Relaxed surfaces of TlNa2Hf6N9 (P-31m)

Miller indices refer to the conventional cell with roughly a = 5.6 Å, c = 8.7 Å. A slab's termination, or an adsorbate's site, needn't be the most stable one. Unless it was free, the lattice is the bulk crystal's, which may come from another functional.

A (0001) slab (24 Hf, 36 N, 8 Na and 4 Tl atoms), relaxed in PBEsol:
72
Lattice="5.6049 0 0 0 9.7079 0 0 0 32.4273" pbc="T T F"
Tl 2.801 4.842 7.785
Na 2.764 1.516 7.91
Na 0.017 6.588 7.903
N 3.72 0.025 9.502
N 0.964 1.62 9.514
N 3.709 3.243 9.463
N 0.953 4.883 9.481
N 3.756 6.439 9.469
N 0.913 8.059 9.522
Hf 4.692 1.611 10.404
Hf 4.651 8.124 10.418
Hf 1.85 9.686 10.423
Hf 1.851 3.215 10.479
Hf 4.698 4.839 10.473
Hf 1.877 6.503 10.483
N 5.586 0 11.845
N 0.004 3.246 11.845
N 2.802 8.08 11.846
N 2.802 1.635 11.865
N 2.826 4.854 11.878
N 0.005 6.453 11.867
Hf 3.737 0.007 13.246
Hf 0.938 1.614 13.258
Hf 3.732 3.234 13.269
Hf 0.939 4.86 13.283
Hf 3.745 6.465 13.271
Hf 0.929 8.088 13.261
N 4.666 1.632 14.221
N 1.857 3.215 14.232
N 4.695 4.851 14.242
N 1.861 6.494 14.232
N 4.662 8.079 14.22
N 1.887 9.705 14.211
Tl 5.601 0.001 16.199
Na 2.799 1.618 16.216
Na 0.003 3.236 16.211
Tl 2.807 4.853 16.229
Na 0.003 6.471 16.228
Na 2.8 8.091 16.199
N 3.712 0.003 18.185
N 0.946 1.639 18.195
N 3.741 3.222 18.207
N 0.916 4.856 18.216
N 3.746 6.483 18.207
N 0.941 8.067 18.196
Hf 1.864 9.702 19.144
Hf 4.675 1.62 19.158
Hf 1.864 3.24 19.169
Hf 4.67 4.847 19.182
Hf 1.874 6.474 19.167
Hf 4.663 8.096 19.156
N 5.582 0 20.55
N 2.798 1.608 20.582
N 0.001 3.219 20.562
N 2.821 4.854 20.582
N 0.001 6.482 20.581
N 2.797 8.109 20.56
Hf 0.951 1.639 21.948
Hf 0.925 8.059 21.944
Hf 3.709 0.015 21.954
Hf 3.715 3.243 22.023
Hf 0.953 4.876 22.004
Hf 3.756 6.438 22.009
N 1.839 3.234 22.913
N 4.688 4.829 22.925
N 1.89 6.503 22.906
N 1.849 9.679 22.947
N 4.698 1.611 22.965
N 4.651 8.123 22.958
Na 0.039 3.338 24.517
Na 2.785 7.973 24.524
Tl 0.001 0.012 24.642

A (0001) slab (12 Hf, 18 N, 4 Na and 2 Tl atoms), relaxed in PBEsol with the first 15 atoms held:
36
Lattice="5.6049 0 0 -2.8024 4.8539 0 0 0 30.4397" pbc="T T F"
N 1.887 0 12.239
N -0.943 1.634 12.239
N 1.859 3.22 12.239
Tl 0 0 14.226
Na 2.802 1.618 14.226
Na 0 3.236 14.226
N 3.718 0 16.214
N 0.943 1.634 16.214
N -1.859 3.22 16.214
Hf 1.869 0 17.176
Hf -0.935 1.619 17.176
Hf 1.868 3.235 17.176
N 0 0 18.583
N 2.802 1.618 18.583
N 0 3.236 18.583
N 3.737 0 7.605
N 0.934 1.618 7.605
N -1.869 3.236 7.605
Hf 1.869 0 8.398
Hf -0.934 1.618 8.398
Hf 1.868 3.236 8.398
N 0 0 9.936
N 2.802 1.618 9.926
N 0 3.236 9.926
Hf 3.742 0 11.226
Hf 0.932 1.614 11.226
Hf -1.871 3.24 11.226
Hf 3.742 0 19.968
Hf 0.931 1.613 19.968
Hf -1.871 3.241 19.968
N 1.873 0 20.956
N -0.937 1.622 20.956
N 1.866 3.232 20.956
Na 2.802 1.618 22.653
Na 0 3.236 22.653
Tl 0 0 23.122
